Relaxed structures from a DFT study of C at the coincidence interface of Ru(0001) with N-terminated wurtzite AlN(000-1)

They can include metastable forms and reference structures, such as a clean host or a free molecule. Learned potentials proposed many of the starting structures, and made any amorphous part.

A periodic cell (Al36CN36Ru84), relaxed in r2SCAN with the first 30 atoms held:
157
Lattice="8.1129 4.684 0 -8.1129 4.684 0 0 0 25.2926" pbc="T T T"
N 0.906 1.561 21.113
N -1.788 3.129 21.113
N 3.62 3.129 21.113
N -4.504 4.696 21.113
N 0.905 4.696 21.113
N 6.314 4.696 21.113
N -1.799 6.245 21.113
N 3.61 6.245 21.113
N 0.916 7.813 21.113
Al -2.707 1.585 21.735
Al 2.702 1.585 21.735
Al -5.381 3.128 21.735
Al 0.028 3.128 21.735
Al -2.707 4.673 21.735
Al 2.701 4.673 21.735
Al -0.002 6.269 21.735
Al -2.676 7.812 21.735
Al -0.003 9.357 21.735
Ru 0.454 0.797 24.233
Ru -3.598 3.129 24.205
Ru -0.901 3.12 24.233
Ru 1.81 3.129 24.205
Ru 4.508 3.12 24.233
Ru -4.94 5.469 24.233
Ru -2.25 5.481 24.233
Ru 0.469 5.469 24.233
Ru 3.159 5.481 24.233
Ru 5.878 5.469 24.233
Ru -0.894 7.813 24.205
Ru 1.803 7.804 24.233
Ru -0.906 1.545 1.015
Ru 1.822 1.55 1.011
Ru -4.969 3.869 1.002
Ru -2.274 3.905 1.01
Ru 0.438 3.867 1.011
Ru 3.135 3.905 1.01
Ru 5.847 3.867 1.01
Ru -3.61 6.23 1.015
Ru -0.882 6.234 1.01
Ru 1.799 6.231 1.015
Ru 4.525 6.235 1.011
Ru 0.432 8.589 1.012
Ru 0.441 0.753 3.121
Ru -3.624 3.089 3.131
Ru -0.927 3.089 3.121
Ru 1.787 3.087 3.123
Ru 4.481 3.089 3.12
Ru -4.972 5.419 3.129
Ru -2.265 5.436 3.119
Ru 0.439 5.423 3.121
Ru 3.146 5.436 3.122
Ru 5.845 5.423 3.12
Ru -0.917 7.772 3.124
Ru 1.781 7.774 3.128
Ru -0.934 1.504 5.253
Ru 1.776 1.504 5.268
Ru -4.988 3.845 5.259
Ru -2.282 3.845 5.267
Ru 0.419 3.842 5.261
Ru 3.125 3.841 5.259
Ru 5.826 3.843 5.261
Ru -3.637 6.186 5.266
Ru -0.929 6.187 5.253
Ru 1.772 6.185 5.263
Ru 4.48 6.187 5.269
Ru 0.418 8.53 5.268
Ru 0.407 0.708 7.38
Ru -3.644 3.04 7.402
Ru -0.943 3.04 7.402
Ru 1.763 3.034 7.411
Ru 4.462 3.03 7.407
Ru -5.003 5.394 7.407
Ru -2.308 5.383 7.386
Ru 0.4 5.382 7.391
Ru 3.112 5.374 7.378
Ru 5.813 5.388 7.4
Ru -0.952 7.726 7.393
Ru 1.76 7.72 7.395
Ru -0.959 1.465 9.519
Ru -5.002 3.821 9.506
Ru -2.294 3.808 9.523
Ru 0.401 3.819 9.522
Ru 3.116 3.782 9.528
Ru 5.8 3.82 9.518
Ru -0.978 6.138 9.503
Ru 1.76 6.108 9.499
Ru 4.421 6.13 9.52
Ru 0.388 8.503 9.495
Ru 1.736 1.441 9.557
Ru -3.665 6.131 9.568
Ru 1.646 7.623 11.478
Ru -0.991 7.683 11.524
Ru 0.3 0.594 11.595
Ru -3.568 2.929 11.58
Ru -0.841 3.019 11.573
Ru 1.718 3.012 11.553
Ru 4.563 3.031 11.59
Ru 3.039 5.243 11.605
Ru -2.338 5.283 11.618
Ru 5.76 5.446 11.559
Ru 0.334 5.452 11.562
Ru -5.058 5.503 11.692
C -5.078 3.692 12.587
N -2.653 1.69 13.631
N 0.117 6.368 13.641
N 0.076 0.13 13.713
N 2.783 1.672 13.734
N 0.062 3.217 13.659
N 5.461 3.229 13.668
N -2.591 4.842 13.749
N 2.784 4.84 13.723
N -5.3 3.316 13.916
Al 0.971 1.67 14.25
Al -1.731 3.247 14.234
Al 3.666 3.256 14.242
Al 0.975 4.787 14.229
Al 6.373 4.8 14.214
Al -1.701 6.381 14.235
Al 3.706 6.329 14.301
Al 0.922 7.94 14.301
Al -4.346 4.921 14.38
N -1.752 3.206 16.145
N 0.952 4.766 16.14
N 6.359 4.776 16.128
N 0.959 1.652 16.16
N 3.656 3.217 16.152
N -4.428 4.799 16.236
N 3.665 6.341 16.18
N -1.727 6.35 16.151
N 0.956 7.894 16.175
Al 0.044 0.092 16.735
Al -2.645 1.645 16.745
Al 0.05 3.204 16.731
Al 5.461 3.211 16.727
Al 2.751 4.768 16.737
Al 0.059 6.324 16.746
Al 2.751 1.666 16.762
Al -5.347 3.219 16.757
Al -2.619 4.777 16.755
N 0.029 0.05 18.63
N -2.669 1.613 18.636
N 2.733 1.621 18.649
N -5.373 3.176 18.644
N 0.034 3.174 18.629
N 5.443 3.175 18.627
N -2.658 4.735 18.644
N 2.734 4.734 18.632
N 0.037 6.296 18.637
Al 0.927 1.607 19.218
Al -1.765 3.169 19.221
Al 3.641 3.174 19.219
Al -4.472 4.739 19.215
Al 0.931 4.731 19.218
Al 6.339 4.732 19.218
Al -1.769 6.294 19.219
Al 3.635 6.289 19.216
Al 0.935 7.855 19.218

A periodic cell (Al36CN36Ru84), relaxed in r2SCAN with the first 30 atoms held:
157
Lattice="8.1129 4.684 0 -8.1129 4.684 0 0 0 25.2926" pbc="T T T"
N 0.906 1.561 21.113
N -1.788 3.129 21.113
N 3.62 3.129 21.113
N -4.504 4.696 21.113
N 0.905 4.696 21.113
N 6.314 4.696 21.113
N -1.799 6.245 21.113
N 3.61 6.245 21.113
N 0.916 7.813 21.113
Al -2.707 1.585 21.735
Al 2.702 1.585 21.735
Al -5.381 3.128 21.735
Al 0.028 3.128 21.735
Al -2.707 4.673 21.735
Al 2.701 4.673 21.735
Al -0.002 6.269 21.735
Al -2.676 7.812 21.735
Al -0.003 9.357 21.735
Ru 0.454 0.797 24.233
Ru -3.598 3.129 24.205
Ru -0.901 3.12 24.233
Ru 1.81 3.129 24.205
Ru 4.508 3.12 24.233
Ru -4.94 5.469 24.233
Ru -2.25 5.481 24.233
Ru 0.469 5.469 24.233
Ru 3.159 5.481 24.233
Ru 5.878 5.469 24.233
Ru -0.894 7.813 24.205
Ru 1.803 7.804 24.233
Ru -0.904 1.587 1.012
Ru 1.82 1.592 1.006
Ru -4.971 3.908 1.009
Ru -2.272 3.946 1.009
Ru 0.438 3.908 1.009
Ru 3.137 3.946 1.006
Ru 5.848 3.908 1.008
Ru -3.609 6.271 1.013
Ru -0.883 6.276 1.009
Ru 1.8 6.27 1.013
Ru 4.526 6.277 1.008
Ru 0.433 8.631 1.006
Ru 0.443 0.834 3.124
Ru -3.621 3.169 3.121
Ru -0.922 3.167 3.121
Ru 1.787 3.168 3.124
Ru 4.486 3.169 3.118
Ru -4.971 5.502 3.115
Ru -2.262 5.517 3.118
Ru 0.439 5.5 3.115
Ru 3.147 5.516 3.117
Ru 5.85 5.502 3.116
Ru -0.916 7.853 3.119
Ru 1.78 7.852 3.117
Ru -0.925 1.627 5.257
Ru 1.771 1.629 5.257
Ru -4.992 3.97 5.26
Ru -2.282 3.972 5.256
Ru 0.423 3.968 5.261
Ru 3.126 3.97 5.252
Ru 5.834 3.968 5.258
Ru -3.635 6.315 5.254
Ru -0.928 6.312 5.254
Ru 1.777 6.311 5.253
Ru 4.481 6.312 5.253
Ru 0.424 8.657 5.255
Ru 0.416 0.865 7.409
Ru -3.669 3.199 7.377
Ru -0.934 3.207 7.393
Ru 1.768 3.202 7.401
Ru 4.483 3.206 7.385
Ru -4.999 5.559 7.388
Ru -2.295 5.578 7.377
Ru 0.412 5.572 7.385
Ru 3.108 5.558 7.387
Ru 5.815 5.552 7.382
Ru -0.937 7.895 7.398
Ru 1.768 7.891 7.391
Ru -2.339 4.03 9.409
Ru -0.957 1.64 9.507
Ru 1.734 1.663 9.55
Ru -5.023 4.039 9.517
Ru 0.42 4.046 9.491
Ru 3.146 4.006 9.457
Ru 5.827 4.033 9.515
Ru -0.968 6.345 9.536
Ru 1.752 6.344 9.544
Ru 4.438 6.343 9.514
Ru -3.666 6.358 9.526
Ru 0.427 8.677 9.515
Ru -0.98 3.244 11.427
Ru -3.649 3.262 11.503
Ru -2.366 5.457 11.545
Ru -0.94 7.959 11.54
Ru 4.596 3.219 11.574
Ru 1.785 3.273 11.593
Ru 3.052 5.453 11.559
Ru -5.041 5.666 11.618
Ru 0.339 5.696 11.619
Ru 5.718 5.66 11.6
Ru 1.88 7.893 11.588
Ru 0.328 0.835 11.727
C 0.284 2.648 12.73
N -2.599 4.585 13.651
N 2.751 4.587 13.652
N -5.293 6.11 13.747
N 0.078 6.114 13.728
N 5.492 6.145 13.716
N -2.653 7.726 13.654
N 2.745 7.714 13.666
N 0.067 9.286 13.748
N 0.127 2.969 14.045
Al 3.67 3.025 14.24
Al -4.41 4.565 14.235
Al -1.737 6.163 14.226
Al 3.67 6.155 14.213
Al 0.955 7.699 14.246
Al -1.785 3.023 14.311
Al 1.016 4.648 14.341
Al 6.37 4.595 14.255
Al 1.073 1.335 14.403
N -1.755 6.183 16.142
N 3.655 6.176 16.132
N -1.757 3.056 16.19
N 3.652 3.059 16.152
N -4.437 4.598 16.152
N 0.964 4.622 16.212
N 6.361 4.611 16.165
N 0.948 7.733 16.157
N 0.985 1.456 16.259
Al -2.65 4.625 16.749
Al 0.042 6.186 16.748
Al 5.45 6.174 16.741
Al -2.658 7.743 16.735
Al 2.753 7.737 16.73
Al 0.06 3.045 16.756
Al 2.767 4.623 16.755
Al -5.322 6.169 16.766
Al 0.042 9.28 16.769
N 0.035 3.085 18.646
N 2.742 4.649 18.644
N -2.67 4.651 18.64
N 0.026 6.214 18.64
N 5.436 6.21 18.635
N -2.672 7.771 18.632
N 2.737 7.771 18.63
N -5.361 6.21 18.652
N 0.025 9.322 18.655
Al 0.935 1.522 19.214
Al -1.769 3.09 19.216
Al 3.644 3.092 19.224
Al -4.474 4.65 19.221
Al 0.93 4.655 19.215
Al 6.334 4.654 19.22
Al -1.776 6.214 19.221
Al 3.634 6.214 19.221
Al 0.935 7.771 19.222

A periodic cell (Al36CN36Ru84), relaxed in r2SCAN with the first 30 atoms held:
157
Lattice="8.1129 4.684 0 -8.1129 4.684 0 0 0 25.2926" pbc="T T T"
N 0.906 1.561 21.113
N -1.788 3.129 21.113
N 3.62 3.129 21.113
N -4.504 4.696 21.113
N 0.905 4.696 21.113
N 6.314 4.696 21.113
N -1.799 6.245 21.113
N 3.61 6.245 21.113
N 0.916 7.813 21.113
Al -2.707 1.585 21.735
Al 2.702 1.585 21.735
Al -5.381 3.128 21.735
Al 0.028 3.128 21.735
Al -2.707 4.673 21.735
Al 2.701 4.673 21.735
Al -0.002 6.269 21.735
Al -2.676 7.812 21.735
Al -0.003 9.357 21.735
Ru 0.454 0.797 24.233
Ru -3.598 3.129 24.205
Ru -0.901 3.12 24.233
Ru 1.81 3.129 24.205
Ru 4.508 3.12 24.233
Ru -4.94 5.469 24.233
Ru -2.25 5.481 24.233
Ru 0.469 5.469 24.233
Ru 3.159 5.481 24.233
Ru 5.878 5.469 24.233
Ru -0.894 7.813 24.205
Ru 1.803 7.804 24.233
Ru -0.888 1.581 1.015
Ru 1.837 1.586 1.009
Ru -4.953 3.901 1.014
Ru -2.254 3.941 1.008
Ru 0.456 3.9 1.01
Ru 3.153 3.941 1.008
Ru 5.865 3.901 1.014
Ru -3.592 6.265 1.018
Ru -0.867 6.27 1.014
Ru 1.817 6.264 1.018
Ru 4.542 6.27 1.014
Ru 0.449 8.625 1.008
Ru 0.476 0.821 3.13
Ru -3.586 3.157 3.129
Ru -0.89 3.155 3.134
Ru 1.821 3.155 3.134
Ru 4.516 3.158 3.126
Ru -4.94 5.49 3.124
Ru -2.228 5.503 3.128
Ru 0.472 5.487 3.124
Ru 3.18 5.503 3.128
Ru 5.882 5.491 3.123
Ru -0.881 7.84 3.131
Ru 1.811 7.84 3.127
Ru -0.875 1.608 5.276
Ru 1.827 1.609 5.279
Ru -4.937 3.947 5.271
Ru 0.474 3.95 5.278
Ru 5.883 3.949 5.269
Ru -2.23 3.951 5.266
Ru 3.178 3.954 5.27
Ru -3.579 6.295 5.269
Ru -0.877 6.292 5.275
Ru 1.829 6.292 5.269
Ru 4.532 6.293 5.276
Ru 0.473 8.634 5.27
Ru 0.473 0.835 7.405
Ru -3.585 3.186 7.406
Ru -0.866 3.185 7.411
Ru 1.832 3.189 7.409
Ru 4.548 3.188 7.405
Ru -4.92 5.524 7.374
Ru -2.233 5.53 7.407
Ru 0.482 5.534 7.388
Ru 3.184 5.527 7.417
Ru 5.886 5.526 7.385
Ru -0.874 7.864 7.418
Ru 1.837 7.86 7.407
Ru -0.926 1.618 9.546
Ru 1.892 1.596 9.512
Ru -4.926 4.012 9.54
Ru -2.222 3.976 9.506
Ru 3.222 3.971 9.524
Ru 5.896 4.012 9.537
Ru 0.486 4.053 9.54
Ru -3.592 6.324 9.545
Ru -0.884 6.296 9.54
Ru 4.542 6.32 9.539
Ru 0.506 8.617 9.53
Ru 1.826 6.318 9.55
C 0.542 2.366 10.807
Ru -3.546 3.234 11.544
Ru -0.896 7.867 11.536
Ru 4.672 3.189 11.598
Ru -2.292 5.46 11.568
Ru 3.154 5.491 11.553
Ru -4.947 5.627 11.639
Ru 5.785 5.646 11.648
Ru 0.411 5.692 11.636
Ru 1.989 7.865 11.609
Ru 0.418 0.633 11.716
Ru -0.823 3.278 11.779
Ru 1.98 3.318 11.753
N 2.665 4.594 13.606
N -2.703 4.628 13.651
N -5.404 6.175 13.723
N 0.013 6.194 13.711
N 5.4 6.154 13.73
N 2.674 7.743 13.694
N -2.723 7.752 13.688
N 0.003 9.342 13.714
N -0.064 3.082 13.792
Al 3.61 3.057 14.246
Al -4.513 4.615 14.237
Al -1.804 6.192 14.232
Al 3.583 6.175 14.221
Al 0.891 7.765 14.25
Al 0.897 1.529 14.283
Al -1.853 3.05 14.297
Al 0.871 4.637 14.262
Al 6.306 4.619 14.258
N 3.596 3.09 16.148
N -4.508 4.638 16.146
N -1.809 6.206 16.141
N 3.588 6.196 16.129
N 0.899 1.532 16.174
N -1.833 3.083 16.183
N 0.9 4.648 16.161
N 6.31 4.637 16.161
N 0.889 7.775 16.156
Al -0.014 3.092 16.735
Al 2.695 4.645 16.741
Al -2.715 4.654 16.743
Al -5.409 6.207 16.731
Al -0.006 6.214 16.731
Al 5.391 6.197 16.734
Al -2.709 7.768 16.731
Al 2.696 7.766 16.724
Al -0.004 9.335 16.742
N -0.002 3.107 18.633
N -2.707 4.669 18.636
N 2.703 4.664 18.634
N -5.407 6.228 18.63
N -0.003 6.23 18.63
N 5.401 6.224 18.631
N -2.704 7.787 18.629
N 2.707 7.786 18.625
N -0.001 9.35 18.637
Al 0.901 1.545 19.212
Al -1.803 3.106 19.211
Al 3.61 3.105 19.214
Al -4.51 4.67 19.213
Al 0.898 4.672 19.213
Al 6.308 4.669 19.213
Al -1.804 6.228 19.215
Al 3.602 6.226 19.216
Al 0.905 7.791 19.212

A periodic cell (Al36CN36Ru84), relaxed in r2SCAN with the first 30 atoms held:
157
Lattice="8.1129 4.684 0 -8.1129 4.684 0 0 0 25.2926" pbc="T T T"
N 0.906 1.561 21.113
N -1.788 3.129 21.113
N 3.62 3.129 21.113
N -4.504 4.696 21.113
N 0.905 4.696 21.113
N 6.314 4.696 21.113
N -1.799 6.245 21.113
N 3.61 6.245 21.113
N 0.916 7.813 21.113
Al -2.707 1.585 21.735
Al 2.702 1.585 21.735
Al -5.381 3.128 21.735
Al 0.028 3.128 21.735
Al -2.707 4.673 21.735
Al 2.701 4.673 21.735
Al -0.002 6.269 21.735
Al -2.676 7.812 21.735
Al -0.003 9.357 21.735
Ru 0.454 0.797 24.233
Ru -3.598 3.129 24.205
Ru -0.901 3.12 24.233
Ru 1.81 3.129 24.205
Ru 4.508 3.12 24.233
Ru -4.94 5.469 24.233
Ru -2.25 5.481 24.233
Ru 0.469 5.469 24.233
Ru 3.159 5.481 24.233
Ru 5.878 5.469 24.233
Ru -0.894 7.813 24.205
Ru 1.803 7.804 24.233
Ru -0.894 1.567 1.015
Ru 1.833 1.573 1.011
Ru -4.957 3.888 1.011
Ru -2.261 3.927 1.011
Ru 0.452 3.888 1.012
Ru 3.148 3.927 1.012
Ru 5.86 3.888 1.012
Ru -3.598 6.25 1.014
Ru -0.871 6.257 1.011
Ru 1.811 6.251 1.014
Ru 4.537 6.257 1.01
Ru 0.443 8.611 1.011
Ru 0.466 0.793 3.123
Ru -3.597 3.13 3.129
Ru -0.902 3.131 3.125
Ru 1.812 3.13 3.127
Ru 4.507 3.131 3.123
Ru -4.947 5.462 3.125
Ru -2.237 5.477 3.12
Ru 0.461 5.463 3.124
Ru 3.17 5.478 3.126
Ru 5.869 5.463 3.12
Ru -0.893 7.813 3.128
Ru 1.803 7.816 3.119
Ru -0.896 1.565 5.249
Ru -3.595 6.25 5.249
Ru 1.811 6.255 5.25
Ru 1.811 1.562 5.261
Ru -4.95 3.907 5.264
Ru -2.248 3.911 5.264
Ru 0.454 3.912 5.26
Ru 3.168 3.911 5.26
Ru 5.869 3.911 5.262
Ru -0.895 6.253 5.263
Ru 4.518 6.253 5.264
Ru 0.459 8.591 5.262
Ru 0.429 0.773 7.392
Ru -3.597 3.129 7.412
Ru -0.9 3.109 7.395
Ru 1.811 3.129 7.368
Ru 4.544 3.11 7.392
Ru -4.927 5.475 7.394
Ru -2.25 5.466 7.405
Ru 0.464 5.504 7.391
Ru 3.151 5.487 7.396
Ru 5.867 5.477 7.405
Ru -0.893 7.813 7.415
Ru 1.818 7.811 7.404
Ru 1.79 1.507 9.457
Ru -4.946 3.939 9.538
Ru -2.222 3.892 9.538
Ru 3.227 3.92 9.457
Ru 5.878 3.94 9.542
Ru 0.419 3.959 9.457
Ru -0.924 6.245 9.542
Ru 4.489 6.24 9.539
Ru 0.482 8.569 9.542
Ru -0.9 1.567 9.563
Ru -3.592 6.245 9.562
Ru 1.815 6.258 9.563
C 1.812 3.129 10.543
Ru -3.597 3.131 11.54
Ru -0.892 7.814 11.546
Ru 0.382 0.667 11.625
Ru -0.761 3.115 11.611
Ru 4.66 3.12 11.626
Ru -2.321 5.346 11.606
Ru 3.087 5.364 11.612
Ru -5.002 5.591 11.612
Ru 0.395 5.599 11.626
Ru 5.799 5.601 11.607
Ru 1.96 7.808 11.606
Ru 1.812 3.129 12.412
N 0.006 0.016 13.714
N 2.698 1.597 13.74
N 0.041 3.126 13.74
N 5.408 3.122 13.715
N -2.684 4.718 13.698
N 2.693 4.663 13.742
N 0.017 6.247 13.715
N 5.435 6.226 13.699
N 2.681 7.809 13.699
Al -1.803 3.13 14.217
Al -4.497 4.682 14.217
Al 3.619 6.258 14.217
Al 0.877 1.511 14.336
Al 3.678 3.129 14.336
Al 0.877 4.745 14.336
Al 6.32 4.679 14.254
Al -1.787 6.259 14.254
Al 0.898 7.816 14.253
N -1.794 3.129 16.132
N -4.501 4.69 16.132
N 3.613 6.25 16.133
N 0.908 1.565 16.202
N 3.616 3.128 16.203
N 0.907 4.692 16.203
N 6.32 4.682 16.163
N -1.79 6.257 16.163
N 0.901 7.814 16.163
Al -2.696 1.567 16.72
Al -5.402 3.128 16.72
Al -2.697 4.69 16.72
Al -0.003 3.128 16.754
Al 2.717 4.699 16.754
Al -5.396 6.241 16.754
Al 0.003 6.261 16.758
Al -2.685 7.811 16.758
Al 0.001 9.364 16.758
N -2.698 1.57 18.623
N -5.398 3.128 18.623
N 0.005 3.128 18.642
N -8.108 4.686 18.645
N -2.698 4.687 18.623
N 2.713 4.692 18.643
N -5.4 6.248 18.642
N 0.005 6.255 18.645
N -2.692 7.812 18.646
Al 0.907 1.563 19.218
Al -1.797 3.128 19.216
Al 3.617 3.128 19.218
Al -4.499 4.689 19.216
Al 0.907 4.693 19.218
Al 6.314 4.695 19.219
Al -1.798 6.245 19.218
Al 3.614 6.252 19.215
Al 0.915 7.813 19.218

A periodic cell (Al36CN36Ru83), relaxed in r2SCAN with the first 30 atoms held:
156
Lattice="8.1129 4.684 0 -8.1129 4.684 0 0 0 25.2926" pbc="T T T"
N 0.906 1.561 21.113
N -1.788 3.129 21.113
N 3.62 3.129 21.113
N -4.504 4.696 21.113
N 0.905 4.696 21.113
N 6.314 4.696 21.113
N -1.799 6.245 21.113
N 3.61 6.245 21.113
N 0.916 7.813 21.113
Al -2.707 1.585 21.735
Al 2.702 1.585 21.735
Al -5.381 3.128 21.735
Al 0.028 3.128 21.735
Al -2.707 4.673 21.735
Al 2.701 4.673 21.735
Al -0.002 6.269 21.735
Al -2.676 7.812 21.735
Al -0.003 9.357 21.735
Ru 0.454 0.797 24.233
Ru -3.598 3.129 24.205
Ru -0.901 3.12 24.233
Ru 1.81 3.129 24.205
Ru 4.508 3.12 24.233
Ru -4.94 5.469 24.233
Ru -2.25 5.481 24.233
Ru 0.469 5.469 24.233
Ru 3.159 5.481 24.233
Ru 5.878 5.469 24.233
Ru -0.894 7.813 24.205
Ru 1.803 7.804 24.233
Ru -0.892 1.566 1.022
Ru 1.834 1.571 1.014
Ru -4.957 3.886 1.017
Ru -2.259 3.926 1.017
Ru 0.454 3.885 1.013
Ru 3.148 3.925 1.014
Ru 5.861 3.887 1.019
Ru -3.596 6.25 1.021
Ru -0.87 6.254 1.017
Ru 1.813 6.25 1.022
Ru 4.54 6.255 1.017
Ru 0.445 8.61 1.016
Ru 0.466 0.792 3.132
Ru -3.594 3.127 3.137
Ru -0.897 3.127 3.132
Ru 4.511 3.127 3.131
Ru -4.944 5.462 3.133
Ru -2.237 5.474 3.134
Ru 0.466 5.46 3.128
Ru 3.171 5.475 3.132
Ru 5.874 5.462 3.134
Ru -0.889 7.809 3.138
Ru 1.806 7.81 3.133
Ru 1.815 3.127 3.151
Ru -0.894 1.567 5.285
Ru 1.815 1.558 5.278
Ru -4.943 3.902 5.276
Ru -2.243 3.903 5.279
Ru 0.46 3.909 5.277
Ru 3.171 3.909 5.274
Ru 5.873 3.909 5.278
Ru -0.891 6.246 5.28
Ru 1.817 6.247 5.289
Ru -3.587 6.252 5.279
Ru 4.519 6.251 5.281
Ru 0.463 8.58 5.274
Ru 0.431 0.759 7.394
Ru -3.595 3.128 7.44
Ru -0.875 3.124 7.425
Ru 1.821 3.126 7.41
Ru 4.535 3.114 7.416
Ru -4.929 5.475 7.393
Ru -2.253 5.455 7.439
Ru 0.463 5.479 7.42
Ru 3.162 5.461 7.427
Ru 5.867 5.481 7.438
Ru -0.892 7.8 7.43
Ru 1.832 7.807 7.435
Ru 1.743 1.563 9.463
Ru 0.53 3.932 9.514
Ru 3.17 3.882 9.515
Ru 5.877 3.95 9.55
Ru -0.932 6.215 9.544
Ru 0.476 8.538 9.537
Ru -0.899 1.57 9.557
Ru -2.204 3.874 9.563
Ru -4.943 3.979 9.559
Ru 1.819 6.243 9.567
Ru 4.479 6.243 9.554
Ru -3.618 6.269 9.577
C 1.287 2.335 11.258
Ru -0.937 7.741 11.545
Ru -3.609 3.138 11.564
Ru 4.675 3.173 11.627
Ru 3.031 5.241 11.611
Ru -2.354 5.323 11.62
Ru 0.393 5.626 11.621
Ru 5.782 5.649 11.629
Ru -5.158 5.851 11.649
Ru 1.99 7.825 11.614
Ru 0.344 0.578 11.65
Ru -0.51 3.118 11.664
N 0.007 0.037 13.707
N -2.691 1.564 13.686
N -5.422 3.13 13.675
N -0.032 3.138 13.74
N 5.391 3.134 13.687
N -2.702 4.709 13.674
N 2.714 4.721 13.664
N -5.392 6.242 13.731
N 0.012 6.249 13.676
Al 3.584 3.143 14.231
Al -4.507 4.692 14.236
Al 0.913 4.683 14.227
Al 6.312 4.694 14.246
Al -1.801 6.258 14.236
Al 3.609 6.259 14.234
Al 0.9 7.823 14.237
Al 0.914 1.596 14.252
Al -1.812 3.138 14.251
N 3.604 3.14 16.145
N -4.501 4.686 16.148
N 0.91 4.696 16.142
N 6.314 4.692 16.15
N -1.798 6.26 16.142
N 3.612 6.262 16.143
N 0.9 7.819 16.143
N 0.906 1.578 16.158
N -1.813 3.136 16.156
Al 0.005 0.014 16.726
Al -2.703 1.572 16.728
Al 2.711 1.572 16.719
Al -5.406 3.133 16.725
Al 0 3.138 16.72
Al 5.408 3.134 16.723
Al -2.704 4.697 16.729
Al 2.708 4.699 16.724
Al 0.006 6.255 16.722
N 0.004 0.008 18.629
N -2.701 1.571 18.63
N 2.71 1.572 18.626
N -5.403 3.131 18.628
N 0.005 3.134 18.627
N 5.415 3.131 18.627
N -2.7 4.694 18.631
N 2.709 4.693 18.628
N 0.004 6.256 18.626
Al 0.906 1.569 19.204
Al -1.795 3.132 19.207
Al 3.614 3.132 19.206
Al -4.504 4.696 19.207
Al 0.905 4.696 19.207
Al 6.314 4.695 19.207
Al -1.799 6.253 19.208
Al 3.609 6.252 19.208
Al 0.909 7.815 19.207
